Relaxed point defects in Ag2Ga2Se3S (C2)

Each is one defect in a periodic cell, named by the atoms that it adds and removes. Nearby atoms may have rearranged, and its site needn't be the most stable one. Unless it was free, the lattice is the bulk crystal's, which may come from another functional.

One interstitial H atom (Ag12Ga12HS6Se18, charge +1), loosely relaxed in r2SCAN:
49
Lattice="-3.3673 9.017 -5.1589 3.3673 9.017 5.1589 5.555 0 -10.3725" pbc="T T T"
H 1.154 10.333 -11.891
Se 3.437 7.378 -11.841
Se 3.315 13.428 -11.751
Ag 1.512 8.435 -10.596
Se 5.497 4.353 -10.389
Se 5.546 10.336 -10.361
Ag 3.595 6.059 -9.475
Ag 3.727 12.057 -9.461
Se 1.688 10.453 -8.954
Ga 6.184 3.059 -8.5
Ga 6.048 14.962 -8.48
Ga 6.043 8.958 -8.437
S 4.133 1.888 -7.934
S 4.163 7.804 -7.773
S 4.183 13.83 -7.755
Ga 2.28 14.976 -7.151
Ga 2.159 3.052 -7.098
Ga 2.294 8.974 -7.112
Se 0.558 7.387 -6.569
Se 6.689 10.416 -6.616
Se 0.536 13.407 -6.599
Ag 4.667 6.017 -6.094
Ag -1.458 8.975 -6.108
Ag 4.65 11.98 -6.123
Se 2.794 4.339 -5.188
Se 2.773 10.346 -5.191
Se 2.614 16.295 -5.142
Ag 7.045 8.957 -4.397
Ag 0.902 12.038 -4.305
Ag 0.913 6.004 -4.246
Se 5.025 7.418 -3.809
Se -1.114 10.417 -3.826
Se 4.982 13.426 -3.834
Ga 3.241 2.954 -3.258
Ga 3.276 8.987 -3.265
Ga 3.209 14.961 -3.217
S 1.387 1.795 -2.574
S 1.415 7.823 -2.595
S 1.367 13.77 -2.556
Ga -0.496 2.971 -1.96
Ga -0.432 9.033 -1.962
Ga -0.488 14.993 -1.954
Se 3.926 10.391 -1.401
Ag 1.86 5.961 -0.96
Ag 1.888 11.964 -0.89
Se 0.025 16.34 -0.024
Ag 4.166 9.04 0.944
Se 2.204 7.372 1.354
Se 2.256 13.412 1.355

One interstitial H atom (Ag12Ga12HS6Se18, charge -1), loosely relaxed in r2SCAN:
49
Lattice="-3.3673 9.017 -5.1589 3.3673 9.017 5.1589 5.555 0 -10.3725" pbc="T T T"
Se 3.29 7.442 -11.786
Ag 1.257 8.953 -10.97
Se 5.549 10.223 -10.369
Se 5.555 4.216 -10.344
Ag 3.755 12.066 -9.668
Ag 3.817 6.081 -9.564
Se 1.714 4.58 -8.978
Se 1.745 10.491 -8.885
Ga 6.097 2.924 -8.364
Ga 6.025 8.928 -8.383
Ga 6.054 14.936 -8.398
S 4.171 13.755 -7.799
S 4.382 1.639 -7.659
S 4.196 7.713 -7.685
Ga 2.312 8.938 -7.15
Ga 2.307 14.974 -7.176
Se 0.481 13.49 -6.656
Se 6.581 4.537 -6.632
Se 0.478 7.469 -6.588
Se 6.629 10.48 -6.649
Ag 4.514 12.041 -5.959
Ag -1.511 9.061 -5.871
Ag 4.313 5.939 -5.764
Se 2.696 3.972 -5.372
Se 2.708 10.224 -5.165
Se 2.718 16.282 -5.176
Ag 1.267 5.936 -4.517
Ag 1.028 12.14 -4.465
Ag 7.255 9.082 -4.428
H 5.327 10.592 -4.06
Se 5.106 7.499 -3.771
Se -0.991 4.503 -3.718
Se -0.967 10.512 -3.721
Ga 3.23 2.977 -3.312
Ga 3.209 8.911 -3.177
Ga 3.239 14.977 -3.205
Ga 5.548 11.445 -2.737
S 1.356 7.651 -2.632
S 1.394 13.747 -2.563
S 1.422 1.73 -2.542
Ga -0.455 2.925 -1.974
Ga -0.451 8.921 -1.986
Ga -0.466 14.959 -1.952
Se 3.761 10.437 -1.419
Ag 1.787 6.01 -0.762
Ag 1.788 12.069 -0.682
Se 0.049 16.265 0.006
Ag 4.307 9.085 0.79
Se 2.302 7.457 1.421

One interstitial H atom (Ag12Ga12HS6Se18, atomic moments summing to 0.7 μB), relaxed in r2SCAN:
49
Lattice="-3.3673 9.017 -5.1589 3.3673 9.017 5.1589 5.555 0 -10.3725" pbc="T T T"
Se 3.307 7.41 -11.829
Se 3.265 13.445 -11.827
Ag 1.379 8.956 -10.776
Se 5.538 10.209 -10.36
Se 5.523 16.239 -10.391
Se 5.494 4.177 -10.333
Ag 3.728 6.03 -9.564
Ag 3.897 12.15 -9.627
H 1.883 8.127 -9.252
Se 1.762 10.733 -8.866
Ga 6.021 2.839 -8.384
Ga 6.063 8.895 -8.394
Ga 6.01 14.92 -8.429
S 4.262 7.649 -7.732
S 4.174 13.735 -7.706
S 4.221 1.595 -7.605
Ga 2.253 8.775 -7.466
Ga 2.321 2.869 -7.161
Ga 2.289 14.954 -7.175
Se 0.434 7.4 -6.651
Se 6.603 10.441 -6.626
Ag 4.592 5.926 -5.898
Ag -1.571 8.999 -5.923
Ag 4.447 11.918 -5.921
Se 2.695 10.077 -5.325
Se 2.675 4.268 -5.212
Se 2.719 16.237 -5.18
Ag 1.081 11.978 -4.519
Ag 0.866 6.063 -4.39
Ag 7.139 9.087 -4.401
Se 5.108 7.451 -3.796
Se -1.037 10.45 -3.756
Se 5.082 13.403 -3.794
Ga 3.237 8.902 -3.306
Ga 3.162 3.017 -3.213
Ga 3.223 14.869 -3.237
S 1.375 1.718 -2.58
S 1.406 7.698 -2.571
S 1.367 13.658 -2.627
Ga -0.504 2.903 -1.96
Ga -0.448 8.923 -1.991
Ga -0.457 14.915 -1.998
Se 3.839 10.418 -1.511
Se 3.798 4.503 -1.433
Ag 1.794 11.966 -0.803
Ag 1.709 5.985 -0.716
Ag 4.326 9.079 0.729
Se 2.341 7.446 1.401
Se 2.262 13.416 1.398

One interstitial Li atom (Ag12Ga12LiS6Se18, charge -1), loosely relaxed in r2SCAN:
49
Lattice="-3.3673 9.017 -5.1589 3.3673 9.017 5.1589 5.555 0 -10.3725" pbc="T T T"
Se 3.201 7.435 -11.745
Ag 0.903 9.001 -10.992
Se 5.5 10.263 -10.374
Ag 3.609 5.332 -10.211
Ag 3.691 12.123 -9.771
Li 1.818 7.047 -8.931
Se 1.762 10.547 -8.932
Ga 6.033 2.873 -8.359
Ga 5.992 8.949 -8.417
Ga 6.022 14.955 -8.428
S 4.065 7.838 -7.869
S 4.148 13.757 -7.894
S 4.205 1.598 -7.779
Ga 2.391 2.854 -7.171
Ga 2.36 15.025 -7.125
Ga 2.413 9.227 -7
Se 6.339 4.555 -6.665
Se 0.637 7.71 -6.672
Se 6.658 10.455 -6.632
Se 0.512 13.5 -6.635
Ag 4.314 6.221 -5.99
Ag -1.498 9.046 -5.982
Ag 4.878 12.292 -6.011
Se 2.802 4.215 -5.202
Se 2.995 10.495 -5.082
Se 2.874 15.992 -5.053
Ag 0.974 6.119 -4.524
Ag 7.127 8.942 -4.48
Ag 0.877 11.916 -4.52
Se 5.037 7.477 -3.77
Se -1.118 10.358 -3.7
Se 5.033 13.443 -3.64
Ga 3.282 2.965 -3.225
Ga 3.265 9.005 -3.185
S 1.444 1.667 -2.697
S 1.03 13.631 -2.703
S 1.4 7.745 -2.619
Ga -0.389 2.847 -2.008
Ga -0.641 14.897 -1.986
Ga -0.474 8.88 -1.924
Ga 3.259 14.103 -1.73
Se 3.841 10.478 -1.384
Ag 1.656 12.054 -0.795
Ag 1.95 6.147 -0.731
Se 0.282 4.121 -0.06
Se 0.042 16.242 -0.053
Ag 4.623 8.91 0.607
Se 2.317 7.551 1.461
Se 2.314 13.46 1.463

One interstitial Li atom (Ag12Ga12LiS6Se18, atomic moments summing to 0.7 μB), relaxed in r2SCAN:
49
Lattice="-3.3673 9.017 -5.1589 3.3673 9.017 5.1589 5.555 0 -10.3725" pbc="T T T"
Se 3.181 7.468 -11.747
Ag 0.856 9.021 -11.018
Ag 3.591 5.417 -10.165
Ag 3.738 12.038 -9.698
Li 1.76 7.102 -9.008
Se 1.731 10.515 -8.921
Ga 6.051 2.889 -8.357
Ga 6.004 8.945 -8.424
Ga 6.012 14.958 -8.406
S 4.065 7.792 -7.901
S 4.15 13.745 -7.866
S 4.212 1.627 -7.781
Ga 2.399 2.834 -7.121
Ga 2.348 15.009 -7.135
Ga 2.435 9.164 -7.03
Se 0.51 7.719 -6.702
Se 6.458 4.505 -6.624
Se 6.648 10.448 -6.623
Se 0.502 13.495 -6.605
Ag 4.427 6.145 -6.057
Ag 4.808 12.233 -5.999
Ag -1.607 9.131 -5.935
Se 2.787 4.239 -5.19
Se 2.951 10.425 -5.094
Se 2.857 15.999 -5.069
Ag 0.867 6.081 -4.607
Ag 0.922 11.965 -4.473
Ag 7.088 8.958 -4.447
Se 5.031 7.436 -3.8
Se -1.071 10.406 -3.685
Se 5.006 13.425 -3.606
Ga 3.268 2.97 -3.201
Ga 3.264 8.949 -3.19
S 1.416 1.684 -2.701
S 1.376 7.705 -2.666
S 1.168 13.689 -2.647
Ga -0.414 2.859 -1.999
Ga -0.459 8.883 -1.919
Ga 3.319 14.289 -1.942
Ga -0.585 14.936 -1.935
Se 3.876 10.424 -1.382
Ag 1.91 6.143 -0.759
Ag 1.857 12.053 -0.822
Se 0.221 4.143 -0.044
Se 0.035 10.276 -0.018
Se 0.035 16.272 -0.011
Ag 4.591 8.884 0.663
Se 2.313 7.508 1.462
Se 2.292 13.461 1.453

One interstitial Li atom (Ag32Ga32LiS16Se48, charge +1), relaxed in r2SCAN:
129
Lattice="-15.0672 0 5.241 -3.9572 0 -15.504 -9.5122 -12.0227 -5.1315" pbc="T T T"
Ga -12.895 -9.072 -18.639
S -14.878 -10.208 -18.048
Ga -10.576 -6.062 -17.423
Ga -16.804 -9.064 -17.295
Se -18.515 -10.67 -16.797
Se -12.333 -7.617 -16.823
Se -10.101 -4.713 -15.482
Se -22.398 -10.739 -15.428
Se -16.244 -7.699 -15.413
Ag -11.967 -3.049 -14.567
Ag -5.795 -0.083 -14.567
Ag -24.238 -9.053 -14.513
Ag -11.957 -9.079 -14.535
Ag -18.142 -6.044 -14.513
Se -14.024 -10.641 -14.082
Se -14.014 -4.628 -14.061
Se -7.866 -1.616 -14.094
Se -26.276 -10.657 -14.007
Se -20.167 -7.635 -14.039
Ga -15.771 -9.087 -13.482
Ga -21.914 -6.067 -13.485
Ga -9.621 -6.071 -13.538
Ga -15.77 -3.067 -13.511
Ga -9.625 -0.066 -13.531
S -17.646 -10.259 -12.853
S -11.495 -7.25 -12.884
S -17.646 -4.236 -12.856
S -11.495 -1.242 -12.888
S -23.783 -7.251 -12.83
Ga -7.225 -3.07 -12.266
Ga -19.525 -9.083 -12.212
Ga -13.371 -6.079 -12.239
Ga -19.526 -3.068 -12.213
Ga -13.37 -0.063 -12.242
Se -15.126 -7.637 -11.665
Se -8.977 -4.629 -11.712
Se -15.111 -1.635 -11.679
Se -21.267 -10.653 -11.647
Se -21.263 -4.638 -11.648
Ag -10.987 -9.065 -11.205
Ag -17.154 -6.043 -11.156
Ag -10.988 -3.037 -11.183
Ag -4.868 -0.052 -11.207
Ag -23.271 -9.049 -11.125
Se -12.898 -10.741 -10.315
Se -19.033 -7.731 -10.272
Se -12.879 -4.721 -10.299
Se -19.012 -1.718 -10.274
Se -6.749 -1.716 -10.324
Se -25.165 -10.735 -10.238
Ag -14.76 -9.069 -9.383
Ag -8.572 -6.043 -9.431
Ag -14.741 -3.05 -9.382
Ag -8.606 -0.072 -9.36
Ag -20.885 -6.054 -9.348
Se -16.801 -10.648 -8.887
Se -22.935 -7.631 -8.856
Se -10.631 -7.619 -8.943
Se -16.795 -4.622 -8.889
Se -10.661 -1.634 -8.905
Ga -12.397 -6.066 -8.356
Ga -6.257 -3.064 -8.381
Ga -18.558 -9.085 -8.33
Ga -18.547 -3.065 -8.318
Ga -12.404 -0.062 -8.347
S -20.425 -10.264 -7.676
S -14.282 -7.234 -7.714
S -20.418 -4.24 -7.673
S -8.134 -4.242 -7.743
S -14.273 -1.251 -7.696
Ga -9.946 -9.087 -7.168
Ga -16.174 -6.075 -7.064
Ga -10.005 -3.074 -7.08
Ga -3.869 -0.077 -7.132
Ga -22.297 -9.086 -7.034
Ga -16.136 -0.082 -7.032
Se -11.729 -10.646 -6.573
Se -5.618 -1.628 -6.551
Se -24.044 -10.653 -6.468
Se -17.909 -7.643 -6.496
Se -11.748 -4.65 -6.515
Se -17.913 -1.621 -6.488
Ag -13.895 -9.131 -6.147
Ag -19.917 -6.037 -5.975
Ag -7.57 -5.992 -6.036
Ag -13.747 -3.039 -5.993
Ag -7.638 -0.042 -6.025
Se -15.694 -10.758 -5.115
Se -9.503 -7.756 -5.138
Se -21.797 -7.731 -5.094
Se -15.67 -4.706 -5.129
Se -9.519 -1.724 -5.14
Li -11.587 -9.087 -4.566
Ag -5.24 -3.057 -4.268
Ag -17.53 -9.046 -4.201
Ag -11.449 -6.064 -4.228
Ag -17.543 -3.041 -4.203
Ag -11.379 -0.048 -4.224
Se -7.283 -4.633 -3.752
Se -19.556 -10.644 -3.706
Se -13.502 -7.676 -3.695
Se -19.576 -4.628 -3.697
Se -13.429 -1.626 -3.724
Ga -2.936 -0.11 -3.276
Ga -21.297 -9.075 -3.156
Ga -15.245 -6.018 -3.165
Ga -9.048 -3.081 -3.202
Ga -15.184 -0.068 -3.162
S -10.923 -4.262 -2.555
S -4.779 -1.261 -2.564
S -23.16 -10.282 -2.501
S -17.067 -7.248 -2.511
S -17.056 -1.247 -2.515
Ga -18.947 -6.068 -1.863
Ga -12.79 -3.074 -1.903
Ga -6.669 -0.084 -1.936
Se -8.407 -1.648 -1.364
Se -20.685 -7.647 -1.305
Se -14.536 -4.642 -1.327
Ag -4.243 -3.045 -0.857
Ag -16.566 -9.042 -0.798
Ag -10.405 -6.019 -0.83
Ag -16.555 -3.038 -0.812
Ag -10.409 -0.036 -0.848
Se -12.29 -1.73 0.039
Se -18.438 -4.718 0.072
Ag -14.145 -0.054 0.934
Se -16.199 -1.616 1.459
Ag -13.165 -0.048 4.347

One interstitial Zn atom (Ag12Ga12S6Se18Zn, charge +2), relaxed in r2SCAN:
49
Lattice="-3.3673 9.017 -5.1589 3.3673 9.017 5.1589 5.555 0 -10.3725" pbc="T T T"
Se 3.322 7.39 -11.734
Se 3.362 13.387 -11.665
Ag 1.28 9.008 -11.406
Zn 3.437 3.087 -9.877
Ag 3.517 5.953 -9.439
Ag 3.699 11.938 -9.315
Se 1.635 10.366 -9.039
Ga 5.974 8.908 -8.487
Ga 6.216 2.997 -8.379
Ga 6.057 14.961 -8.415
S 4.101 1.959 -7.888
S 4.131 7.762 -7.789
S 4.177 13.799 -7.73
Ga 2.256 8.956 -7.165
Ga 2.247 14.93 -7.11
Ga 2.151 2.995 -6.942
Se 6.867 10.299 -6.574
Se 0.573 7.353 -6.548
Se 0.544 13.337 -6.512
Ag 4.693 11.791 -6.356
Ag 4.696 5.965 -6.163
Ag -1.45 8.955 -6.108
Se 2.8 10.313 -5.232
Se 2.761 16.381 -5.244
Se 2.794 4.38 -5.128
Ag 0.849 5.95 -4.194
Ag 0.934 11.923 -4.195
Ag 7.114 8.78 -3.934
Se 4.982 7.331 -3.814
Se -1.127 10.357 -3.78
Se 4.855 13.325 -3.735
Ga 3.32 2.951 -3.256
Ga 3.273 8.954 -3.284
Ga 3.146 15.119 -3.262
S 1.471 1.722 -2.645
S 1.375 7.814 -2.629
S 1.359 13.84 -2.623
Ga -0.373 2.905 -2.096
Ga -0.477 8.967 -1.9
Ga -0.502 14.994 -1.887
Se 3.893 10.324 -1.371
Ag 2.042 6.079 -0.992
Ag 1.916 11.988 -1.04
Se 0.003 4.286 -0.034
Se 0.026 10.35 0.016
Se 0.038 16.345 0.038
Ag 4.199 8.9 0.935
Se 2.201 13.361 1.33
Se 2.171 7.338 1.396

One interstitial Zn atom (Ag12Ga12S6Se18Zn), relaxed in r2SCAN:
49
Lattice="-3.3673 9.017 -5.1589 3.3673 9.017 5.1589 5.555 0 -10.3725" pbc="T T T"
Se 3.267 13.523 -11.788
Se 3.318 7.392 -11.742
Ag 1.22 8.851 -11.104
Se 5.561 10.246 -10.349
Se 5.523 16.445 -10.216
Ag 3.774 12.108 -9.608
Ag 3.974 6.07 -9.53
Se 1.777 10.467 -9.055
Se 1.937 4.465 -9.015
Ga 6.079 2.922 -8.39
Ga 6.103 8.919 -8.401
Ga 6.071 14.943 -8.402
S 4.19 13.775 -7.785
S 4.276 1.722 -7.652
S 4.271 7.757 -7.73
Ga 2.274 8.861 -7.302
Ga 2.32 15.066 -7.292
Ga 2.381 2.958 -7.248
Se 0.593 7.298 -7.009
Se 6.738 10.444 -6.65
Ag 4.423 5.849 -6.008
Ag -1.266 8.735 -5.991
Ag 4.746 12.011 -5.994
Se 2.848 10.149 -5.321
Se 2.528 4.237 -5.22
Zn 1.898 12.337 -5.215
Se 2.716 16.168 -5.22
Ag 0.789 6.447 -4.62
Ag 7.022 9.16 -4.299
Se 5.031 7.478 -3.945
Ga 2.876 14.053 -3.936
Se -1.051 10.359 -3.769
Se -0.93 4.523 -3.687
Ga 3.227 2.822 -3.418
Ga 3.241 8.93 -3.233
Ag 0.481 12.126 -2.936
S 1.473 1.651 -2.519
S 1.433 7.695 -2.543
Ga -0.37 2.923 -1.965
S 1.539 14.061 -1.961
Ga -0.446 8.881 -1.925
Ga -0.48 15.113 -1.816
Se 3.872 4.432 -1.706
Se 3.939 10.445 -1.518
Ag 1.958 5.992 -0.7
Ag 1.987 11.887 -0.514
Se 0.124 4.223 0.013
Ag 4.421 9.088 0.729
Se 2.402 7.47 1.429

One interstitial Zn atom (Ag12Ga12S6Se18Zn, charge +1, atomic moments summing to 0.6 μB), loosely relaxed in r2SCAN:
49
Lattice="-3.3673 9.017 -5.1589 3.3673 9.017 5.1589 5.555 0 -10.3725" pbc="T T T"
Se 3.359 13.375 -11.771
Se 3.343 7.297 -11.698
Ag 1.337 8.913 -11.27
Se 5.532 10.272 -10.399
Se 5.537 16.376 -10.312
Ag 3.709 12.007 -9.465
Ag 3.921 5.97 -9.428
Se 1.871 4.38 -9.006
Se 1.691 10.393 -9.021
Ga 6.062 2.892 -8.427
Ga 6.073 8.98 -8.434
Ga 6.066 14.96 -8.426
S 4.244 7.778 -7.75
S 4.187 13.787 -7.781
S 4.205 1.738 -7.733
Ga 2.296 8.883 -7.254
Ga 2.348 15.076 -7.262
Ga 2.342 2.929 -7.136
Se 0.586 7.289 -6.735
Se 0.571 13.488 -6.693
Se 6.71 10.438 -6.617
Ag -1.449 8.822 -6.237
Ag 4.654 5.883 -6.13
Ag 4.64 11.937 -6.07
Se 2.768 16.343 -5.252
Se 2.756 4.293 -5.193
Se 2.678 10.201 -5.233
Zn 2.265 12.677 -5.088
Ag 0.918 6.056 -4.369
Ag 7.044 9.061 -4.311
Se 5.016 7.447 -3.917
Se -1.216 10.208 -3.814
Ga 3.33 14.843 -3.44
Ga 3.285 2.894 -3.304
Ag 0.546 11.852 -3.271
Ga 3.259 8.94 -3.216
S 1.439 1.76 -2.562
S 1.418 7.72 -2.577
S 1.425 13.9 -2.412
Ga -0.439 2.957 -1.953
Ga -0.492 8.85 -1.93
Ga -0.521 15.044 -1.877
Se 3.911 10.421 -1.437
Ag 1.913 6.024 -0.784
Ag 1.879 11.958 -0.755
Se 0.122 4.251 0.001
Ag 4.329 9.051 0.853
Se 2.304 7.452 1.422
Se 2.303 13.446 1.402

One interstitial Cu atom (Ag12CuGa12S6Se18, charge +1), loosely relaxed in r2SCAN:
49
Lattice="-3.3673 9.017 -5.1589 3.3673 9.017 5.1589 5.555 0 -10.3725" pbc="T T T"
Se 3.314 7.408 -11.822
Se 3.34 13.39 -11.772
Ag 1.303 8.993 -11.246
Ag 3.931 6.103 -9.606
Ag 3.762 12.01 -9.491
Se 1.694 10.442 -9.007
Se 1.748 4.527 -8.926
Ga 6.101 2.935 -8.453
Ga 6.052 8.98 -8.452
Ga 6.059 14.927 -8.462
S 4.223 1.752 -7.816
S 4.189 7.781 -7.78
S 4.218 13.739 -7.735
Ga 2.296 8.949 -7.24
Ga 2.432 2.954 -7.098
Ga 2.34 14.915 -7.127
Se 0.554 7.445 -6.559
Se 6.701 10.383 -6.604
Se 0.6 13.357 -6.541
Ag 4.663 5.944 -6.122
Ag -1.51 9.003 -6.054
Ag 4.684 11.961 -5.99
Se 2.783 4.312 -5.166
Se 2.786 10.185 -5.15
Se 2.783 16.355 -5.222
Ag 0.843 5.953 -4.304
Ag 7.06 8.965 -4.328
Ag 1.014 11.982 -4.201
Se 5.081 7.306 -3.826
Se -1.063 10.404 -3.795
Cu 3.608 11.749 -3.37
Ga 3.289 2.945 -3.232
Ga 3.289 8.766 -3.234
Ga 3.269 15.076 -3.247
S 1.408 1.773 -2.609
S 1.389 7.691 -2.577
S 1.416 13.861 -2.597
Ga -0.489 2.931 -1.99
Ga -0.457 8.942 -1.965
Ga -0.509 14.991 -1.949
Se 4.003 10.297 -1.427
Ag 1.957 11.921 -1.1
Ag 1.925 5.903 -0.905
Se 0.028 4.256 -0.035
Se 0.049 10.312 -0.044
Se 0.009 16.312 -0.007
Ag 4.291 8.881 1.062
Se 2.216 13.342 1.314
Se 2.208 7.372 1.359

One interstitial Cu atom (Ag12CuGa12S6Se18, charge -1), loosely relaxed in r2SCAN:
49
Lattice="-3.3673 9.017 -5.1589 3.3673 9.017 5.1589 5.555 0 -10.3725" pbc="T T T"
Se 3.309 7.373 -11.968
Ag 1.659 10.198 -10.778
Se 5.514 4.234 -10.397
Cu 1.598 7.565 -10.439
Se 5.531 16.19 -10.403
Se 5.465 10.182 -10.312
Ag 3.669 12.085 -9.687
Ag 3.829 6.09 -9.59
Ga 6.039 2.923 -8.453
Ga 5.994 14.812 -8.488
Ga 2.131 8.239 -8.318
Ga 6.071 8.867 -8.329
Se 1.819 10.776 -8.326
S 4.174 1.699 -7.812
S 4.178 13.64 -7.7
S 4.358 7.613 -7.631
Ga 2.3 2.919 -7.115
Ga 2.29 14.863 -7.138
Se 6.573 4.467 -6.683
Se 0.467 7.395 -6.604
Se 6.536 10.516 -6.622
Ag -1.522 8.964 -5.852
Ag 4.558 6.017 -5.72
Ag 4.269 11.944 -5.698
Se 2.73 9.933 -5.235
Se 2.738 4.234 -5.123
Se 2.708 16.092 -5.111
Ag 1.294 11.936 -4.554
Ag 7.122 9.013 -4.524
Ag 0.945 6.075 -4.374
Se -1.01 10.518 -3.756
Se 5.082 13.466 -3.697
Se 5.134 7.483 -3.632
Ga 3.248 8.988 -3.193
Ga 3.162 2.996 -3.097
Ga 3.141 14.813 -3.059
S 1.291 13.559 -2.578
S 1.367 1.691 -2.509
S 1.394 7.736 -2.524
Ga -0.517 2.883 -1.968
Ga -0.447 8.975 -1.995
Ga -0.481 14.903 -2.006
Se 3.882 10.442 -1.367
Se 3.729 4.544 -1.34
Ag 1.707 6.098 -0.662
Ag 1.749 11.888 -0.739
Ag 4.501 9.058 0.769
Se 2.42 7.51 1.436
Se 2.321 13.395 1.372

One interstitial Cu atom (Ag12CuGa12S6Se18, atomic moments summing to 0.7 μB), loosely relaxed in r2SCAN:
49
Lattice="-3.3673 9.017 -5.1589 3.3673 9.017 5.1589 5.555 0 -10.3725" pbc="T T T"
Se 3.318 7.423 -11.92
Ag 1.652 10.27 -10.848
Se 5.514 4.271 -10.401
Cu 1.608 7.644 -10.391
Se 5.478 10.219 -10.316
Ag 3.714 12.129 -9.676
Ag 3.677 6.015 -9.615
Ga 6.044 2.945 -8.472
Ga 6.054 8.888 -8.362
Se 1.837 10.698 -8.415
Ga 5.998 14.834 -8.445
Ga 2.13 8.257 -8.121
S 4.166 1.714 -7.878
S 4.317 7.573 -7.7
S 4.186 13.656 -7.678
Ga 2.299 2.905 -7.117
Ga 2.322 14.905 -7.13
Se 6.563 4.475 -6.678
Se 0.464 7.338 -6.59
Se 6.532 10.502 -6.627
Se 0.44 13.523 -6.508
Ag -1.511 8.964 -5.855
Ag 4.557 6.023 -5.741
Ag 4.265 11.898 -5.743
Se 2.721 9.901 -5.265
Se 2.76 4.216 -5.125
Se 2.733 16.164 -5.071
Ag 7.12 8.982 -4.55
Ag 1.311 11.904 -4.535
Ag 0.985 6.038 -4.321
Se -1.007 10.526 -3.762
Se 5.033 13.425 -3.719
Se 5.126 7.478 -3.648
Ga 3.243 8.981 -3.203
Ga 3.164 2.974 -3.099
Ga 3.115 14.784 -3.078
S 1.27 13.558 -2.587
S 1.37 1.698 -2.485
S 1.399 7.739 -2.514
Ga -0.524 2.897 -1.956
Ga -0.42 9.01 -1.991
Ga -0.488 14.91 -1.985
Se 3.886 10.428 -1.375
Ag 1.77 6.054 -0.703
Ag 1.793 11.916 -0.742
Se 0.009 16.195 -0.012
Ag 4.415 9.069 0.814
Se 2.379 7.485 1.435
Se 2.312 13.417 1.391

One interstitial O atom (Ag12Ga12OS6Se18, charge -2), loosely relaxed in r2SCAN:
49
Lattice="-3.3673 9.017 -5.1589 3.3673 9.017 5.1589 5.555 0 -10.3725" pbc="T T T"
Se 3.403 7.355 -11.733
Se 3.555 13.323 -11.59
Ag 1.326 8.833 -11.173
Ag 3.532 5.87 -9.544
Ag 3.739 11.893 -9.276
Se 1.641 10.367 -8.951
Ga 6.01 8.912 -8.431
Ga 6.084 14.977 -8.416
Ga 5.607 3.27 -8.258
S 4.165 1.499 -7.78
O 4.161 4.394 -7.784
S 4.161 7.738 -7.786
S 4.164 13.868 -7.783
Ga 2.719 3.269 -7.305
Ga 2.316 8.913 -7.133
Ga 2.244 14.977 -7.147
Se 0.555 7.358 -6.595
Se 6.687 10.364 -6.613
Se 0.575 13.338 -6.542
Ag 4.592 11.894 -6.294
Ag 4.789 5.879 -6.028
Ag -1.289 9.098 -5.834
Se 2.744 10.291 -5.204
Se 2.665 16.355 -5.208
Se 2.679 4.276 -5.042
Ag 7.006 8.834 -4.388
Ag 0.832 5.992 -4.202
Ag 0.864 11.94 -4.176
Se 4.765 13.316 -3.973
Se 4.929 7.356 -3.831
Se -1.242 10.534 -3.66
Ga 3.235 14.983 -3.303
Ga 3.209 2.881 -3.213
Ga 3.281 9.025 -3.193
S 1.387 1.604 -2.595
S 1.388 7.829 -2.595
S 1.385 13.838 -2.595
Ga -0.435 2.88 -1.977
Ga -0.504 9.025 -1.995
Ga -0.462 14.983 -1.885
Se 4.018 10.531 -1.527
Ag 1.943 5.993 -0.987
Ag 1.914 11.943 -1.016
Se 0.099 4.273 -0.148
Se 0.035 10.293 0.014
Se 0.111 16.356 0.018
Ag 4.065 9.094 0.646
Se 2.219 7.357 1.406
Se 2.198 13.337 1.352

One interstitial O atom (Ag12Ga12OS6Se18), loosely relaxed in r2SCAN:
49
Lattice="-3.3673 9.017 -5.1589 3.3673 9.017 5.1589 5.555 0 -10.3725" pbc="T T T"
Se 3.224 7.452 -11.768
Se 3.454 13.546 -11.76
Ag 1.057 8.795 -10.988
Se 5.538 4.254 -10.374
Se 5.458 10.215 -10.361
Ag 3.685 6.013 -9.552
Ag 3.678 12.035 -9.558
Se 1.696 10.398 -8.975
Ga 6.365 3.082 -8.459
Ga 6.031 8.902 -8.426
Ga 6.024 14.974 -8.405
S 4.183 7.704 -7.762
S 4.155 13.771 -7.794
S 3.798 1.39 -7.634
O 5.023 2.371 -7.368
Ga 2.319 8.92 -7.171
Ga 2.262 14.912 -7.167
Ga 2.063 2.794 -7.117
Se 0.54 7.392 -6.613
Se 6.648 10.421 -6.649
Se 0.479 13.383 -6.633
Ag 4.658 5.929 -6.028
Ag -1.421 9.04 -6.049
Ag 4.634 12.023 -6.039
Se 2.786 4.182 -5.261
Se 2.818 10.239 -5.216
Se 2.595 16.165 -5.138
Ag 7.038 8.937 -4.49
Ag 0.966 5.909 -4.422
Ag 1.052 12.061 -4.398
Se 4.994 7.392 -3.789
Se -0.964 10.43 -3.814
Se 5.061 13.378 -3.778
Ga 3.255 2.891 -3.285
Ga 3.167 8.883 -3.249
Ga 3.286 14.892 -3.224
S 1.383 1.725 -2.627
S 1.313 7.675 -2.637
S 1.413 13.755 -2.568
Ga -0.471 2.913 -1.967
Ga -0.508 8.928 -1.976
Ga -0.371 15.063 -1.947
Se 3.584 10.399 -1.424
Ag 1.83 5.969 -0.871
Ag 1.61 12.064 -0.736
Se 0.098 16.361 0.018
Ag 4.239 9.058 0.754
Se 2.274 7.416 1.365
Se 2.256 13.443 1.423
